Relaxed surfaces of Sb11Nb40Te4Rb2I2 (Imm2)

Miller indices refer to the conventional cell with roughly a = 5.3 Å, b = 91.5 Å, c = 5.3 Å. A slab's termination, or an adsorbate's site, needn't be the most stable one. Unless it was free, the lattice is the bulk crystal's, which may come from another functional.

A (121) slab (6 I, 120 Nb, 6 Rb, 33 Sb and 12 Te atoms), relaxed in r2SCAN+rVV10 with the first 65 atoms held:
177
Lattice="7.4499 0 0 -0.0026 45.8823 0 0 0 26.8949" pbc="T T F"
Sb 1.866 2.169 11.449
Nb 6.519 12.797 11.383
Nb 0.979 15.247 11.497
Nb 4.66 37.48 11.52
Sb 5.591 4.791 11.663
Nb 2.796 40.106 11.737
Sb 1.868 7.41 11.874
Nb 7.426 30.795 11.938
Nb 4.657 42.731 11.95
Sb 5.594 10.041 12.087
Nb 0.007 33.475 12.126
Nb 2.796 45.353 12.164
Sb 1.863 12.61 12.302
I 2.503 20.637 12.313
Rb 6.226 20.554 12.309
Nb 0.005 36.088 12.34
Nb 4.66 2.093 12.378
Nb 5.686 15.478 12.437
Nb 2.798 4.718 12.592
I 6.228 24.139 12.599
Rb 2.501 24.222 12.608
Nb 0.006 38.723 12.554
Nb 4.704 29.59 12.666
Nb 4.663 7.344 12.802
Nb 0.002 41.343 12.771
Nb 2.794 32.026 12.949
Nb 2.801 9.961 13.013
Nb 0.002 43.967 12.985
Nb 0.005 0.706 13.198
Nb 4.692 12.637 13.204
Nb 4.664 34.712 13.162
Nb 0.005 3.33 13.412
Nb 2.88 15.093 13.39
Nb 2.798 37.334 13.378
Nb 0.008 5.951 13.622
Nb 1.961 29.211 13.556
Nb 4.658 39.955 13.592
Nb 0.008 8.585 13.837
Nb 2.798 42.579 13.805
Sb 5.588 32.062 13.887
Nb 0.009 11.198 14.049
Te 0.513 16.623 13.985
Te 4.331 17.445 13.958
Nb 4.659 45.202 14.019
Sb 1.869 34.632 14.09
Nb 2.8 1.943 14.232
Nb 7.429 13.873 14.297
Sb 5.593 37.263 14.305
Nb 4.66 4.566 14.447
Sb 1.866 39.881 14.521
Nb 6.605 29.436 14.559
Nb 2.8 7.187 14.659
Te 0.606 27.023 14.738
Sb 5.591 42.504 14.734
Nb 0.967 31.89 14.772
Nb 4.667 9.81 14.871
Te 4.237 27.829 14.898
Sb 1.866 45.126 14.948
Nb 6.526 34.561 15.017
Nb 2.796 12.495 15.096
Sb 5.593 1.867 15.162
Nb 4.707 14.945 15.21
Nb 0.938 37.177 15.232
Sb 1.868 4.489 15.375
Nb 6.523 39.804 15.45
Sb 1.818 4.959 7.985
Sb 5.677 7.541 8.234
Nb 6.204 40.416 8.222
Nb 1.182 43.12 8.418
Sb 1.773 10.248 8.452
Nb 3.948 31.196 8.522
Sb 5.578 12.74 8.601
Nb 3.805 33.713 8.629
Nb 6.322 45.735 8.595
Nb 1.151 2.277 8.73
I 5.949 20.751 8.68
Rb 2.248 20.906 8.793
Nb 6.417 4.834 8.908
Nb 2.399 15.254 8.922
I 2.147 24.487 8.904
Nb 3.78 36.362 8.874
Nb 0.82 30.162 8.969
Nb 3.78 39.103 9.011
Nb 1.097 7.532 9.053
Rb 5.919 24.317 9.073
Nb 6.573 32.271 9.203
Nb 3.712 41.63 9.212
Nb 6.366 10.1 9.269
Nb 1.105 35.085 9.412
Nb 3.742 44.246 9.418
Nb 1.092 12.926 9.495
Nb 3.74 0.958 9.594
Nb 6.639 15.124 9.606
Te 0.803 17.386 9.566
Nb 6.502 37.864 9.582
Nb 3.716 3.589 9.766
Nb 0.831 40.407 9.799
Nb 3.708 6.201 9.945
Nb 5.724 29.642 9.874
Nb 6.564 42.87 9.92
Te 4.503 16.802 10.068
Nb 0.877 45.459 10.12
Nb 3.743 8.84 10.166
Sb 1.836 32.428 10.208
Nb 6.583 2.245 10.349
Sb 5.75 34.979 10.332
Nb 3.692 11.417 10.387
Sb 1.803 37.62 10.561
Nb 0.872 4.884 10.726
Nb 3.74 14.129 10.804
Te 4.27 27.418 10.782
Nb 2.831 29.814 10.766
Sb 5.59 40.211 10.936
Nb 6.599 7.482 10.955
Te 0.516 28.16 10.99
Nb 4.725 32.272 11.099
Sb 1.853 42.819 11.116
Nb 0.859 10.062 11.173
Nb 2.845 34.912 11.281
Sb 5.615 45.424 11.3
Sb 5.615 7.093 15.507
Nb 3.615 30.485 15.608
Sb 1.88 9.661 15.722
Nb 0.857 42.447 15.65
Nb 3.799 33.21 15.811
Rb 2.681 20.308 15.907
Nb 6.597 45.068 15.861
Sb 5.541 12.3 15.953
I 6.44 20.278 15.963
Nb 0.87 1.774 16.097
Nb 3.737 35.809 16.054
I 2.678 23.857 16.225
Rb 6.357 23.854 16.215
Nb 1.744 14.868 16.277
Nb 3.724 38.442 16.282
Nb 0.921 29.35 16.441
Nb 3.708 41.075 16.445
Nb 6.575 4.397 16.478
Nb 6.487 31.743 16.639
Nb 0.873 7.006 16.709
Nb 3.74 43.689 16.66
Nb 6.564 9.57 16.836
Nb 0.824 12.047 16.798
Nb 1.02 34.513 16.809
Nb 3.722 0.441 16.87
Nb 6.456 37.071 17.022
Nb 3.719 3.066 17.057
Nb 3.737 5.716 17.227
Nb 1.032 39.72 17.294
Nb 3.799 8.321 17.435
Nb 5.127 28.931 17.371
Sb 1.915 31.975 17.533
Nb 6.379 42.325 17.545
Nb 6.823 14.281 17.613
Nb 3.616 10.946 17.665
Nb 3.626 13.605 17.818
Te 4.82 16.204 17.772
Nb 1.085 44.967 17.753
Nb 6.422 1.746 17.914
Sb 5.743 34.368 17.874
Nb 1.158 4.346 18.09
Sb 1.752 37.036 18.062
Nb 6.311 6.804 18.217
Sb 5.614 39.639 18.254
Nb 4.603 31.524 18.405
Sb 1.797 42.264 18.374
Nb 1.153 9.505 18.485
Nb 2.847 29.526 18.476
Nb 3.031 34.467 18.517
Sb 5.672 44.909 18.573
Nb 6.319 11.712 18.681
Nb 4.485 36.895 18.658
Sb 1.826 1.654 18.831
Te 3.849 27.036 18.845
Te 7.059 30 19.047
Te 1.522 15.154 19.215
Nb 1.437 12.309 19.297

A (121) slab (6 I, 120 Nb, 6 Rb, 33 Sb and 12 Te atoms), relaxed in r2SCAN+rVV10 with the first 67 atoms held:
177
Lattice="7.4499 0 0 -0.0026 45.8823 0 0 0 27.1388" pbc="T T F"
Nb 0.933 4.869 11.551
Sb 5.588 40.184 11.625
Nb 2.877 29.738 11.663
Nb 6.523 7.49 11.764
Te 4.329 27.325 11.842
Sb 1.863 42.806 11.838
Nb 4.689 32.192 11.876
Nb 0.939 10.112 11.975
Te 0.51 28.132 12.002
Nb 2.798 34.864 12.121
Sb 5.589 45.429 12.052
Nb 6.519 12.797 12.2
Sb 1.866 2.169 12.266
Nb 0.979 15.247 12.314
Nb 4.66 37.48 12.336
Sb 5.591 4.791 12.479
Nb 2.796 40.106 12.554
Sb 1.868 7.41 12.69
Nb 7.426 30.795 12.755
Nb 4.657 42.731 12.767
Sb 5.594 10.041 12.904
Nb 0.007 33.475 12.943
Nb 2.796 45.353 12.98
Sb 1.863 12.61 13.119
I 2.503 20.637 13.13
Rb 6.226 20.554 13.126
Nb 4.66 2.093 13.194
Nb 0.005 36.088 13.156
Nb 5.686 15.478 13.254
Nb 2.798 4.718 13.409
I 6.228 24.139 13.415
Rb 2.501 24.222 13.424
Nb 0.006 38.723 13.371
Nb 4.704 29.59 13.482
Nb 4.663 7.344 13.619
Nb 0.002 41.343 13.588
Nb 2.801 9.961 13.829
Nb 2.794 32.026 13.766
Nb 0.002 43.967 13.801
Nb 0.005 0.706 14.015
Nb 4.692 12.637 14.021
Nb 4.664 34.712 13.979
Nb 0.005 3.33 14.229
Nb 2.88 15.093 14.207
Nb 2.798 37.334 14.194
Nb 0.008 5.951 14.439
Nb 1.961 29.211 14.373
Nb 4.658 39.955 14.409
Nb 2.798 42.579 14.622
Nb 0.008 8.585 14.654
Sb 5.588 32.062 14.703
Te 0.513 16.623 14.802
Te 4.331 17.445 14.775
Nb 4.659 45.202 14.836
Nb 0.009 11.198 14.865
Sb 1.869 34.632 14.907
Nb 2.8 1.943 15.049
Nb 7.429 13.873 15.113
Sb 5.593 37.263 15.122
Nb 4.66 4.566 15.263
Sb 1.866 39.881 15.338
Nb 6.605 29.436 15.375
Nb 2.8 7.187 15.476
Te 0.606 27.023 15.555
Nb 0.967 31.89 15.589
Sb 5.591 42.504 15.551
Nb 4.667 9.81 15.688
Te 6.714 28.616 7.93
Nb 6.184 31.359 7.918
Sb 5.641 43.005 8.166
Nb 1.129 32.786 8.369
Sb 1.778 45.622 8.43
Sb 5.67 2.412 8.64
Nb 4.396 10.3 8.604
Nb 2.973 12.983 8.627
Nb 6.327 35.218 8.562
Sb 1.827 5.019 8.806
Nb 4.502 15.264 8.772
Te 3.075 28.609 8.815
Nb 1.119 37.806 8.766
Sb 5.637 7.646 8.929
Nb 6.299 40.306 8.911
Nb 3.8 31.201 9.144
Nb 1.045 42.888 9.083
Sb 1.692 10.277 9.162
Nb 6.367 45.581 9.241
Sb 5.721 12.76 9.338
Nb 3.839 33.813 9.346
Nb 1.085 2.337 9.455
Nb 2.069 15.401 9.472
I 5.854 20.923 9.472
Rb 2.168 21.035 9.623
Nb 3.702 36.39 9.564
Nb 6.425 4.989 9.678
Nb 0.841 30.107 9.656
Rb 5.94 24.546 9.808
I 2.157 24.582 9.776
Nb 3.704 38.989 9.777
Nb 1.062 7.541 9.91
Nb 3.742 41.622 9.94
Nb 6.61 32.551 10.123
Nb 0.898 35.08 10.101
Nb 3.739 44.234 10.129
Nb 6.449 10.164 10.183
Nb 3.716 0.982 10.341
Nb 6.576 37.653 10.282
Nb 1.069 12.857 10.384
Nb 6.539 15.285 10.461
Te 0.589 17.588 10.481
Nb 5.629 29.592 10.489
Nb 0.876 40.286 10.527
Nb 3.745 3.601 10.557
Nb 3.719 6.215 10.755
Nb 3.733 8.831 10.937
Nb 6.589 42.902 10.904
Te 4.215 16.886 11.049
Sb 1.895 32.388 11.063
Nb 0.857 45.493 11.141
Nb 3.725 11.45 11.151
Sb 5.598 34.996 11.283
Nb 6.603 2.235 11.352
Nb 3.754 14.125 11.444
Sb 1.84 37.571 11.477
Sb 1.837 45.135 15.705
Nb 6.612 34.601 15.818
Sb 5.609 1.877 15.908
Nb 2.807 12.42 15.888
Te 4.241 27.831 15.869
Nb 4.757 14.913 16.044
Nb 0.863 37.188 16.034
Sb 1.854 4.471 16.094
Sb 5.596 7.071 16.273
Nb 6.589 39.789 16.271
Nb 3.713 30.575 16.372
Sb 1.796 9.701 16.642
Nb 3.759 33.243 16.612
Nb 0.874 42.419 16.648
Sb 5.677 12.243 16.826
Rb 2.6 20.176 16.771
I 6.379 20.196 16.791
Nb 3.726 35.832 16.829
Rb 6.39 23.726 16.944
Nb 6.573 45.089 16.884
Nb 3.748 38.468 17.049
Nb 0.876 1.818 17.098
I 2.694 23.799 17.073
Nb 1.005 29.37 17.134
Nb 1.907 14.927 17.176
Nb 3.748 41.074 17.233
Nb 6.57 4.402 17.29
Nb 0.833 6.882 17.419
Nb 3.708 43.714 17.406
Nb 6.457 31.789 17.48
Nb 3.708 0.434 17.591
Nb 6.498 9.415 17.629
Nb 0.989 12.396 17.718
Nb 1.1 34.531 17.732
Nb 3.732 3.042 17.798
Nb 5.665 29.333 17.824
Nb 6.369 37.132 17.941
Nb 3.715 5.643 17.993
Nb 6.673 14.515 18.135
Nb 1.043 39.832 18.092
Nb 3.792 8.229 18.156
Sb 1.861 31.845 18.349
Nb 6.309 42.401 18.268
Nb 3.767 10.904 18.381
Nb 1.119 44.843 18.408
Sb 5.677 34.43 18.541
Nb 6.288 1.546 18.604
Nb 3.682 13.438 18.553
Te 4.346 16.153 18.591
Nb 1.198 4.185 18.794
Sb 1.782 37.108 18.753
Nb 6.205 6.887 18.984
Te 0.666 16.619 19.002
Sb 5.647 39.707 19.012

A (110) slab (6 I, 120 Nb, 6 Rb, 33 Sb and 12 Te atoms), relaxed in r2SCAN+rVV10 with the first 97 atoms held:
177
Lattice="5.266 0 0 2.633 45.8067 0 0 0 33.1622" pbc="T T F"
Sb 2.63 8.179 12.317
Nb 5.176 30.388 12.331
Nb 5.262 6.869 12.393
Nb 5.266 4.244 12.544
Sb 2.634 2.93 12.62
Nb 5.266 1.616 12.695
Nb 2.633 44.797 12.847
Sb 5.267 43.483 12.922
Nb 2.633 42.169 12.998
Nb 2.629 39.544 13.149
Nb 2.543 16.025 13.211
Sb 5.263 38.234 13.225
Nb 2.629 36.905 13.301
Nb 2.628 10.886 13.48
Sb 5.271 33.024 13.525
Nb 2.627 34.287 13.452
Nb 2.67 31.606 13.607
Nb 2.634 5.634 13.785
Te 1.915 28.895 13.763
I 4.365 25.036 13.985
Nb 2.633 0.379 14.087
Rb 4.368 21.445 14.192
Te 1.783 18.485 14.363
Nb 5.267 40.93 14.39
Nb 5.132 16.404 14.483
Nb 1.272 13.64 14.642
Nb 3.954 13.652 14.641
Nb 5.261 35.678 14.69
Sb 5.262 10.966 14.796
Nb 1.313 8.341 14.947
Nb 3.948 8.335 14.948
Nb 5.176 30.543 15.014
Sb 5.267 5.708 15.099
Nb 1.318 3.081 15.25
Nb 3.948 3.082 15.25
Sb 5.266 0.455 15.402
Nb 3.951 43.635 15.553
Nb 6.581 43.634 15.553
Sb 2.634 41.008 15.704
Nb 2.543 16.173 15.789
Nb 3.946 38.375 15.856
Nb 6.581 38.381 15.856
Sb 2.629 35.75 16.007
Nb 2.628 11.038 16.113
Nb 3.905 33.076 16.161
Nb 6.587 33.064 16.162
Nb 2.499 30.312 16.321
Nb 2.634 5.786 16.413
Te 4.416 28.231 16.44
Rb 1.735 25.271 16.611
Nb 2.633 0.53 16.716
I 1.732 21.68 16.818
Te 4.548 17.821 17.04
Nb 5.267 41.082 17.019
Nb 5.303 15.11 17.196
Sb 2.638 13.692 17.278
Nb 5.261 35.83 17.324
Nb 5.26 12.429 17.351
Nb 5.262 9.811 17.502
Sb 2.63 8.482 17.578
Nb 5.176 30.691 17.592
Nb 5.262 7.172 17.654
Nb 5.266 4.547 17.805
Sb 2.634 3.233 17.881
Nb 5.266 1.919 17.956
Nb 2.633 45.1 18.108
Sb 5.267 43.786 18.183
Nb 2.633 42.472 18.259
Nb 2.629 39.847 18.41
Nb 2.543 16.328 18.472
Sb 5.263 38.537 18.486
Nb 2.629 37.208 18.562
Nb 2.628 11.189 18.74
Nb 2.627 34.591 18.713
Sb 5.271 33.328 18.786
Nb 2.67 31.909 18.868
Nb 2.634 5.938 19.045
Te 1.915 29.198 19.024
I 4.365 25.339 19.246
Nb 2.633 0.682 19.348
Rb 4.368 21.749 19.453
Te 1.783 18.789 19.624
Nb 5.132 16.708 19.744
Nb 5.267 41.233 19.651
Nb 1.272 13.943 19.903
Nb 3.954 13.955 19.902
Nb 5.261 35.981 19.951
Sb 5.262 11.269 20.057
Nb 1.313 8.644 20.208
Nb 3.948 8.639 20.208
Nb 5.176 30.846 20.275
Sb 5.267 6.011 20.36
Nb 1.318 3.384 20.511
Nb 3.948 3.385 20.511
Sb 5.266 0.758 20.662
Nb 3.951 43.938 20.814
Nb 6.581 43.937 20.814
Nb 2.918 15.05 8.009
Te 1.79 17.569 8.189
I 4.361 24.422 8.995
Nb 5.188 15.699 9.217
Rb 4.376 20.958 9.229
Sb 5.259 10.54 9.411
Nb 1.288 13.206 9.521
Nb 3.982 13.16 9.627
Sb 5.267 5.364 9.734
Nb 3.903 7.978 9.848
Nb 5.554 30.816 9.789
Nb 1.349 7.988 9.853
Sb 5.27 0.14 10.038
Nb 1.36 2.771 10.151
Nb 3.907 2.77 10.151
Sb 2.636 40.715 10.339
Nb 2.525 15.803 10.423
Te 4.494 28.347 10.36
Nb 3.993 43.345 10.453
Nb 6.54 43.346 10.452
Sb 2.644 35.509 10.62
Nb 2.612 10.641 10.716
Nb 3.981 38.115 10.759
Nb 6.543 38.123 10.753
Nb 2.634 5.455 10.989
Nb 3.931 32.832 11.013
Nb 2.547 30.288 11.084
Nb 6.639 32.908 11.099
Nb 2.637 0.216 11.289
Rb 1.73 24.903 11.342
Te 4.548 17.475 11.592
I 1.746 21.167 11.582
Nb 5.268 40.778 11.594
Nb 5.259 35.586 11.924
Nb 5.265 14.776 11.979
Nb 5.245 12.098 12.08
Sb 2.602 13.379 12.077
Nb 5.26 9.491 12.24
Sb 2.637 41.303 20.915
Nb 2.493 16.502 21.115
Nb 3.961 38.668 21.135
Nb 6.583 38.691 21.146
Sb 2.629 36.046 21.215
Nb 2.626 11.364 21.374
Nb 3.934 33.387 21.431
Nb 6.584 33.395 21.429
Rb 1.737 25.488 21.638
Nb 2.463 30.578 21.626
Nb 2.661 6.1 21.707
Te 4.428 28.554 21.781
I 1.73 22.012 21.886
Nb 2.598 0.838 22.014
Nb 5.323 15.391 22.146
Nb 5.297 41.382 22.308
Te 4.585 17.992 22.372
Nb 5.262 12.696 22.531
Nb 5.266 36.124 22.582
Nb 5.26 10.197 22.694
Sb 2.644 14.076 22.65
Nb 5.246 7.449 22.834
Sb 2.621 8.817 22.902
Nb 5.116 31.027 22.929
Nb 5.234 4.902 22.988
Nb 5.291 2.191 23.131
Sb 2.628 3.55 23.224
Nb 2.657 45.427 23.281
Nb 2.601 42.717 23.419
Sb 5.259 44.092 23.523
Nb 2.617 40.176 23.573
Nb 2.632 37.429 23.738
Nb 2.667 11.533 23.837
Nb 2.703 32.218 23.803
Sb 5.257 38.828 23.826
Nb 2.636 34.938 23.874
Nb 3.001 6.249 24.174
Sb 5.283 33.591 24.182
Te 1.9 29.699 24.425
Nb 2.191 0.982 24.482
Nb 5.648 41.527 24.774
Nb 5.309 36.242 25.05

A (110) slab (8 I, 160 Nb, 8 Rb, 44 Sb and 16 Te atoms), relaxed in r2SCAN+rVV10:
236
Lattice="5.266 0 0 2.633 45.8067 0 0 0 36.7924" pbc="T T F"
Sb 5.254 43.338 7.824
Sb 5.251 38.13 8.115
Nb 2.622 42.055 8.226
Nb 2.619 44.552 8.246
Nb 2.871 14.808 8.418
Te 1.839 29.035 8.351
Sb 5.229 33.022 8.379
Nb 2.618 39.455 8.395
Te 1.864 17.383 8.543
Nb 2.607 36.74 8.491
Nb 2.574 34.274 8.626
Nb 2.692 31.567 8.806
Nb 2.731 10.46 8.886
Nb 2.543 5.34 9.102
Nb 2.644 0.138 9.196
I 4.428 24.487 9.245
Nb 5.254 40.785 9.288
Nb 5.106 15.673 9.629
Nb 5.254 35.606 9.555
Rb 4.449 21.046 9.668
Nb 5.102 30.476 9.739
Sb 5.348 10.513 9.937
Nb 1.347 13.149 9.996
Nb 3.981 13.068 10.087
Sb 5.185 5.444 10.175
Nb 1.368 7.94 10.259
Nb 3.876 8.064 10.25
Sb 5.275 0.326 10.509
Nb 1.358 2.941 10.461
Nb 3.861 2.872 10.469
Nb 3.941 43.46 10.582
Nb 6.567 43.465 10.585
Nb 3.938 38.225 10.836
Nb 6.569 38.226 10.836
Sb 2.619 40.857 10.82
Nb 2.524 15.732 10.852
Te 4.419 28.123 11.097
Nb 2.44 30.135 11.071
Nb 3.91 32.938 11.11
Nb 6.564 32.966 11.086
Sb 2.627 35.608 11.091
Nb 2.66 10.653 11.359
Nb 2.589 5.501 11.589
Rb 1.797 24.944 11.609
Nb 2.633 0.311 11.776
Te 4.545 17.449 11.983
I 1.819 21.215 12.027
Nb 5.254 40.871 12.028
Nb 5.257 35.633 12.297
Nb 5.305 14.76 12.4
Nb 5.173 30.527 12.411
Nb 5.279 12.068 12.597
Sb 2.64 13.382 12.585
Nb 5.26 9.486 12.733
Nb 5.25 6.855 12.836
Nb 5.243 4.28 12.949
Sb 2.623 8.162 12.867
Nb 5.252 1.659 13.069
Sb 2.613 2.959 13.085
Sb 5.254 43.546 13.231
Nb 2.62 44.86 13.184
Nb 2.622 42.254 13.323
Nb 2.62 39.617 13.443
Sb 5.255 38.313 13.48
Nb 2.574 16.039 13.637
Nb 2.621 37.005 13.589
Sb 5.272 33.098 13.731
Nb 2.629 34.359 13.706
Te 1.903 28.985 13.82
Nb 2.672 31.681 13.763
Nb 2.632 10.841 13.99
Nb 2.616 5.624 14.241
I 4.435 25.067 14.251
Nb 2.62 0.396 14.435
Rb 4.435 21.477 14.686
Nb 5.256 40.99 14.67
Te 1.773 18.468 14.786
Nb 5.135 16.389 14.925
Nb 5.256 35.744 14.929
Nb 1.267 13.664 15.148
Nb 3.953 13.662 15.165
Nb 5.16 30.58 15.155
Sb 5.262 10.97 15.303
Sb 5.253 5.715 15.547
Nb 1.305 8.34 15.452
Nb 3.941 8.338 15.452
Nb 1.303 3.095 15.682
Nb 3.934 3.098 15.678
Sb 5.251 0.481 15.768
Nb 3.94 43.67 15.863
Nb 6.568 43.667 15.865
Sb 2.623 41.044 16.001
Nb 3.938 38.412 16.11
Nb 6.574 38.415 16.111
Nb 2.536 16.182 16.275
Sb 2.625 35.774 16.259
Nb 3.902 33.088 16.362
Nb 6.582 33.08 16.368
Nb 2.476 30.33 16.483
Nb 2.625 11.043 16.613
Te 4.41 28.267 16.574
Nb 2.621 5.788 16.867
Rb 1.795 25.276 16.879
Nb 2.619 0.56 17.087
I 1.804 21.671 17.286
Nb 5.256 41.107 17.314
Te 4.539 17.813 17.547
Nb 5.257 35.843 17.57
Nb 5.292 15.112 17.715
Sb 2.628 13.704 17.791
Nb 5.164 30.7 17.788
Nb 5.255 12.435 17.851
Nb 5.256 9.802 17.987
Nb 5.252 7.165 18.113
Sb 2.622 8.481 18.064
Nb 5.254 4.538 18.233
Nb 5.253 1.916 18.342
Sb 2.62 3.229 18.305
Sb 5.253 43.79 18.487
Nb 2.62 45.103 18.45
Nb 2.621 42.481 18.559
Sb 5.255 38.539 18.729
Nb 2.619 39.854 18.68
Nb 2.623 37.217 18.805
Nb 2.622 34.584 18.941
Nb 2.531 16.32 19.005
Sb 5.261 33.315 19.001
Nb 2.659 31.907 19.078
Nb 2.624 11.176 19.223
Te 1.906 29.206 19.246
Nb 2.623 5.912 19.479
I 4.437 25.348 19.507
Nb 2.619 0.652 19.706
Rb 4.428 21.743 19.913
Nb 5.254 41.231 19.925
Te 1.777 18.752 20.218
Nb 5.258 35.976 20.18
Nb 5.109 16.689 20.309
Nb 1.269 13.931 20.431
Nb 3.949 13.939 20.424
Sb 5.258 11.245 20.533
Nb 5.169 30.838 20.518
Nb 1.305 8.607 20.683
Nb 3.941 8.604 20.682
Sb 5.256 5.975 20.792
Nb 1.307 3.349 20.929
Nb 3.935 3.352 20.928
Sb 5.251 0.731 21.024
Nb 3.936 43.924 21.11
Nb 6.567 43.921 21.114
Sb 2.62 41.305 21.245
Nb 3.938 38.679 21.34
Nb 6.574 38.681 21.34
Sb 2.629 36.049 21.489
Nb 2.527 16.439 21.637
Nb 3.9 33.356 21.644
Nb 6.586 33.357 21.627
Nb 2.623 11.276 21.863
Nb 2.502 30.63 21.868
Te 4.406 28.551 22.007
Nb 2.623 6.029 22.122
Rb 1.802 25.542 22.107
Nb 2.62 0.817 22.358
I 1.802 21.952 22.541
Nb 5.249 41.395 22.551
Nb 5.265 36.178 22.803
Nb 5.305 15.338 23.029
Te 4.536 18.034 22.972
Nb 5.262 12.66 23.087
Sb 2.639 13.921 23.061
Nb 5.254 10.014 23.203
Nb 5.207 30.98 23.156
Nb 5.253 7.402 23.349
Sb 2.621 8.706 23.313
Nb 5.255 4.766 23.469
Nb 5.253 2.159 23.609
Sb 2.621 3.473 23.561
Sb 5.246 44.06 23.707
Nb 2.619 45.36 23.723
Nb 2.61 42.739 23.843
Sb 5.256 38.858 23.926
Nb 2.616 40.164 23.956
Nb 2.627 37.533 24.059
Sb 5.273 33.637 24.207
Nb 2.646 34.951 24.195
Nb 2.54 16.492 24.382
Nb 2.672 32.259 24.392
Nb 2.624 11.386 24.496
Nb 2.621 6.148 24.765
I 4.452 25.804 24.765
Te 1.912 29.57 24.81
Nb 2.633 0.901 25.016
Rb 4.43 22.076 25.184
Nb 5.222 41.518 25.204
Nb 5.293 36.366 25.433
Sb 5.26 11.411 25.702
Nb 1.277 14.081 25.682
Nb 3.931 14.053 25.707
Nb 5.073 16.884 25.721
Te 1.786 18.896 25.696
Nb 5.157 31.287 25.941
Sb 5.252 6.162 25.973
Nb 1.305 8.794 25.956
Nb 3.936 8.793 25.956
Nb 1.308 3.559 26.21
Nb 3.934 3.554 26.207
Sb 5.275 0.886 26.284
Nb 3.991 44.078 26.331
Nb 6.494 44.147 26.324
Nb 6.509 38.955 26.542
Nb 4.001 39.079 26.534
Sb 2.552 41.575 26.617
Nb 6.614 33.951 26.705
Nb 3.98 33.871 26.797
Sb 2.715 36.506 26.855
Nb 2.469 16.543 27.053
Rb 1.816 25.973 27.125
Nb 2.621 11.413 27.237
Nb 2.473 31.346 27.163
Nb 2.621 6.234 27.504
I 1.795 22.532 27.548
Nb 2.644 1.074 27.596
Nb 5.176 41.679 27.69
Nb 5.364 36.559 27.907
Nb 5.325 15.452 27.986
Nb 5.207 12.745 28.166
Te 4.497 29.636 28.249
Nb 5.24 10.279 28.301
Nb 5.251 7.565 28.397
Sb 2.596 13.998 28.414
Te 4.472 17.984 28.441
Nb 5.504 32.211 28.374
Nb 5.252 2.467 28.547
Nb 5.255 4.965 28.567
Sb 2.618 8.889 28.678
Sb 2.621 3.681 28.968
